Relaxed structures: WTe2 on ZrSe2

In the stack, the two sheets are strained by up to about 3% to share a cell.

The stack (Se24Te26W13Zr12), relaxed in r2SCAN+rVV10:
75
Lattice="12.9623 0 0 -6.4811 11.2257 0 0 0 24.3406" pbc="T T F"
Se 2.16 0.001 6.975
Se 8.642 -0.001 6.975
Se -1.08 1.87 6.975
Se 5.4 1.87 6.975
Se 2.158 3.742 6.975
Se 8.643 3.74 6.975
Se -1.08 5.612 6.975
Se 5.401 5.614 6.975
Se -4.319 7.484 6.975
Se 2.16 7.485 6.975
Se -1.08 9.355 6.976
Se 5.402 9.356 6.975
Zr 0 0 8.57
Zr 6.482 -0.001 8.567
Zr 3.24 1.87 8.566
Zr 9.723 1.871 8.567
Zr 0 3.741 8.567
Zr 6.482 3.742 8.564
Zr -3.24 5.613 8.567
Zr 3.24 5.613 8.567
Zr -0.001 7.484 8.565
Zr 6.48 7.485 8.565
Zr -3.241 9.356 8.565
Zr 3.24 9.355 8.566
Se 4.317 3.745 10.148
Se 7.564 5.609 10.145
Se 4.316 0 10.161
Se 10.803 0 10.163
Se 1.078 1.873 10.163
Se 7.556 1.868 10.153
Se 10.802 3.736 10.159
Se 1.08 5.617 10.16
Se -2.157 7.48 10.161
Se 4.325 7.489 10.152
Se -5.396 9.355 10.159
Se 1.08 9.356 10.163
Te 2.307 0.743 13.757
Te 11.777 1.611 13.756
Te 8.291 2.477 13.767
Te 4.802 3.332 13.771
Te 1.308 4.196 13.76
Te -2.182 5.07 13.761
Te 7.287 5.93 13.774
Te 3.795 6.785 13.768
Te 0.308 7.653 13.757
Te -3.182 8.52 13.76
Te 6.286 9.38 13.762
Te 2.801 10.243 13.758
Te -0.682 11.107 13.759
W 0.31 0.171 15.538
W 9.784 1.033 15.54
W 6.296 1.894 15.543
W 2.802 2.758 15.541
W -0.687 3.624 15.539
W 8.787 4.49 15.544
W 5.294 5.35 15.546
W 1.801 6.213 15.542
W -1.684 7.081 15.541
W 7.788 7.945 15.543
W 4.296 8.805 15.541
W 0.808 9.667 15.54
W -2.679 10.532 15.54
Te 2.304 0.745 17.319
Te 11.777 1.609 17.319
Te 8.288 2.473 17.321
Te 4.797 3.335 17.322
Te 1.307 4.199 17.32
Te -2.182 5.064 17.321
Te 7.29 5.927 17.323
Te 3.799 6.79 17.321
Te 0.31 7.654 17.321
Te -3.18 8.518 17.321
Te 6.292 9.382 17.32
Te 2.802 10.245 17.32
Te -0.687 11.107 17.321
